Relaxed crystal structures

Sr2SeI2 (P-3m1), relaxed in vdW-DF3-opt2:
{"group": "P-3m1", "cell": {"a": 4.536, "c": 10.674}, "sites": [["Sr", "2d", "1/3", "2/3", 0.1646], ["Se", "1a", 0, 0, 0], ["I", "2d", "1/3", "2/3", 0.6567]]}

SrI2 (Pnma), relaxed in vdW-DF3-opt2:
{"group": "Pnma", "cell": {"a": 12.281, "b": 4.847, "c": 8.385}, "sites": [["Sr", "4c", 0.1718, 0.25, 0.1301], ["I", "4c", 0.3934, 0.25, 0.372], ["I", "4c", 0.3823, 0.25, 0.8827]]}

CsSrI3 (Cmcm), relaxed in vdW-DF3-opt2:
{"group": "Cmcm", "cell": {"a": 4.782, "b": 15.482, "c": 12.376}, "sites": [["Sr", "4a", 0, 0, 0], ["Cs", "4c", 0, 0.251, 0.25], ["I", "4c", 0, 0.9424, 0.25], ["I", "8f", 0, 0.6401, 0.4539]]}

SrI2 (P-3m1), relaxed in vdW-DF3-opt2:
{"group": "P-3m1", "cell": {"a": 4.716, "c": 6.905}, "sites": [["Sr", "1a", 0, 0, 0], ["I", "2d", "1/3", "2/3", 0.2631]]}

SrI2 (Pnnm), relaxed in vdW-DF3-opt2:
{"group": "Pnnm", "cell": {"a": 7.292, "b": 7.769, "c": 4.82}, "sites": [["Sr", "2a", 0, 0, 0], ["I", "4g", 0.2442, 0.3525, 0]]}

SrIBr (Pnma), relaxed in vdW-DF3-opt2:
{"group": "Pnma", "cell": {"a": 11.197, "b": 4.901, "c": 8.165}, "sites": [["Sr", "4c", 0.1668, 0.25, 0.1223], ["Br", "4c", 0.3853, 0.25, 0.3864], ["I", "4c", 0.3943, 0.25, 0.874]]}

SrI2 (P21/c), relaxed in vdW-DF3-opt2:
{"group": "P2_1/c", "cell": {"a": 7.561, "b": 8.281, "c": 7.855, "beta": 97.7}, "sites": [["Sr", "4e", 0.2868, 0.0545, 0.1919], ["I", "4e", 0.1027, 0.3972, 0.2782], ["I", "4e", 0.4198, 0.7734, 0.4972]]}

SrI2 (Pbcn), relaxed in vdW-DF3-opt2:
{"group": "Pbcn", "cell": {"a": 7.341, "b": 9.127, "c": 8.17}, "sites": [["Sr", "4c", 0, 0.1452, 0.25], ["I", "8d", 0.2474, 0.3955, 0.4258]]}

RaSr2I2Br4 (P-3m1), relaxed in vdW-DF3-opt2:
{"group": "P-3m1", "cell": {"a": 5.425, "c": 13.513}, "sites": [["Ra", "1a", 0, 0, 0], ["Sr", "2d", "1/3", "2/3", 0.3495], ["I", "2c", 0, 0, 0.2655], ["Br", "2d", "1/3", "2/3", 0.0955], ["Br", "2d", "1/3", "2/3", 0.577]]}

RbSrI3 (R3c), relaxed in vdW-DF3-opt2:
{"group": "R3c", "cell": {"a": 8.789, "c": 21.557}, "sites": [["Sr", "6a", 0, 0, 0], ["Rb", "6a", 0, 0, 0.2814], ["I", "18b", 0.4041, 0.0133, 0.242]]}
